Relaxed surfaces of GeNbSb (P4/nmm)

Miller indices refer to the conventional cell with roughly a = 3.7 Å, c = 8.2 Å. A slab's termination, or an adsorbate's site, needn't be the most stable one. Unless it was free, the lattice is the bulk crystal's, which may come from another functional.

A (302) slab (18 Ge, 18 Nb and 18 Sb atoms), relaxed in r2SCAN:
54
Lattice="3.7313 0 0 0 25.8307 0 0 0 26.0919" pbc="T T F"
Ge 2.798 25.47 7.475
Sb 2.798 20.258 7.763
Nb 0.933 1.474 8.198
Ge 2.798 16.519 8.563
Nb 2.798 23.01 8.737
Sb 0.933 4.377 8.776
Sb 2.798 11.348 8.842
Ge 0.933 24.919 9.214
Nb 0.933 18.531 9.251
Ge 2.798 7.671 9.673
Nb 2.798 14.13 9.889
Sb 2.798 2.252 10.113
Sb 0.933 21.365 10.059
Ge 0.933 16.057 10.315
Nb 0.933 9.584 10.358
Nb 2.798 5.123 10.903
Ge 2.798 24.446 11.029
Sb 0.933 12.431 11.154
Sb 2.798 19.097 11.334
Ge 0.933 7.097 11.416
Nb 0.933 0.555 11.592
Ge 2.798 15.528 12.168
Nb 2.798 21.996 12.217
Sb 0.933 3.489 12.4
Sb 2.798 10.141 12.429
Nb 0.933 17.449 12.775
Ge 0.933 23.907 12.823
Ge 2.798 6.582 13.269
Nb 2.798 13.04 13.317
Sb 2.798 1.169 13.691
Sb 0.933 20.348 13.663
Nb 0.933 8.492 13.875
Ge 0.933 14.961 13.924
Nb 2.798 4.103 14.5
Ge 2.798 23.392 14.676
Sb 0.933 11.392 14.758
Sb 2.798 18.057 14.938
Ge 0.933 6.042 15.063
Nb 0.933 25.365 15.189
Nb 2.798 20.904 15.733
Ge 2.798 14.432 15.777
Sb 0.933 2.406 15.979
Sb 2.798 9.123 16.033
Nb 0.933 16.358 16.203
Ge 0.933 22.818 16.419
Nb 2.798 11.958 16.841
Ge 2.798 5.569 16.878
Sb 2.798 0.281 17.316
Sb 0.933 19.141 17.25
Nb 0.933 7.478 17.355
Ge 0.933 13.969 17.529
Nb 2.798 3.184 17.894
Sb 0.933 10.231 18.329
Ge 0.933 5.018 18.617
